Relaxed structures: Im-3m Ta(110) on P63/mmc Hf(0001)

6 cells of Ta(110) on 5 of Hf(0001), with [1-1-1] along [1-100]; the film is strained by −1.4% and −3.4% in the plane and +2.6% along its normal. The learned potential PET-MAD placed the film on the substrate, for up to three pairs of terminations. DFT then relaxed up to 6 Å on each side of the interface, with the rest of the substrate held and the rest of the film rigid, and the same atoms of each slab alone.

The interface (Hf25Ta30), relaxed in r2SCAN+rVV10:
55
Lattice="0 5.5126 0 -7.9568 -2.7563 0 0 0 35.84" pbc="T T F"
Hf -6.369 -1.838 6.918
Hf -4.778 0.919 6.918
Hf -1.595 0.919 6.918
Hf -3.186 3.675 6.918
Hf -0.004 3.675 6.918
Hf -4.775 -0.92 9.339
Hf -6.366 1.836 9.339
Hf -3.183 1.836 9.339
Hf -0.001 1.836 9.339
Hf -1.592 4.593 9.339
Hf -6.365 -1.837 11.902
Hf -4.774 0.919 11.902
Hf -1.591 0.919 11.902
Hf -3.183 3.675 11.902
Hf 0 3.675 11.902
Hf -4.777 -0.943 14.438
Hf -6.362 1.821 14.376
Hf -3.182 1.83 14.388
Hf -0.005 1.817 14.395
Hf -1.581 4.583 14.421
Hf -6.483 -1.949 16.887
Hf -7.895 0.847 16.918
Hf -4.771 0.89 16.886
Hf -1.655 0.922 16.922
Hf -3.146 3.69 16.859
Ta -6.051 1.514 19.442
Ta -0.724 5.031 19.418
Ta -5.941 -1.22 19.534
Ta -3.344 0.373 19.456
Ta -0.701 2.268 19.466
Ta -3.382 3.098 19.552
Ta -7.317 -2.301 21.866
Ta -4.683 -0.46 21.87
Ta -7.359 0.461 21.854
Ta -2.017 1.373 21.857
Ta -4.688 2.29 21.876
Ta -2.049 4.131 21.872
Ta -6.011 -1.381 24.251
Ta -3.359 0.456 24.251
Ta -6.011 1.375 24.251
Ta -0.707 2.294 24.251
Ta -3.359 3.213 24.251
Ta -0.707 5.05 24.251
Ta -7.338 -2.299 26.663
Ta -4.686 -0.461 26.663
Ta -7.338 0.457 26.663
Ta -2.033 1.376 26.663
Ta -4.686 2.295 26.663
Ta -2.033 4.133 26.663
Ta -6.012 -1.383 28.934
Ta -3.36 0.455 28.934
Ta -6.012 1.374 28.934
Ta -0.708 2.292 28.934
Ta -3.36 3.211 28.934
Ta -0.708 5.049 28.934

The strained slab of Im-3m Ta(110) alone (Ta30), relaxed in r2SCAN+rVV10:
30
Lattice="0 5.5126 0 -7.9568 -2.7563 0 0 0 22.4" pbc="T T F"
Ta -6.009 -1.429 6.497
Ta -3.357 0.408 6.497
Ta -6.009 1.327 6.497
Ta -0.705 2.246 6.497
Ta -3.357 3.165 6.497
Ta -0.705 5.002 6.497
Ta -7.335 -2.348 8.829
Ta -4.683 -0.51 8.829
Ta -7.335 0.408 8.829
Ta -2.031 1.327 8.829
Ta -4.683 2.246 8.829
Ta -2.031 4.084 8.829
Ta -6.009 -1.429 11.201
Ta -3.357 0.408 11.201
Ta -6.009 1.327 11.201
Ta -0.705 2.246 11.201
Ta -3.357 3.165 11.201
Ta -0.705 5.002 11.201
Ta -7.335 -2.347 13.613
Ta -4.683 -0.509 13.613
Ta -7.335 0.41 13.613
Ta -2.031 1.328 13.613
Ta -4.683 2.247 13.613
Ta -2.031 4.085 13.613
Ta -6.01 -1.431 15.884
Ta -3.358 0.407 15.884
Ta -6.01 1.326 15.884
Ta -0.705 2.244 15.884
Ta -3.358 3.163 15.884
Ta -0.705 5.001 15.884
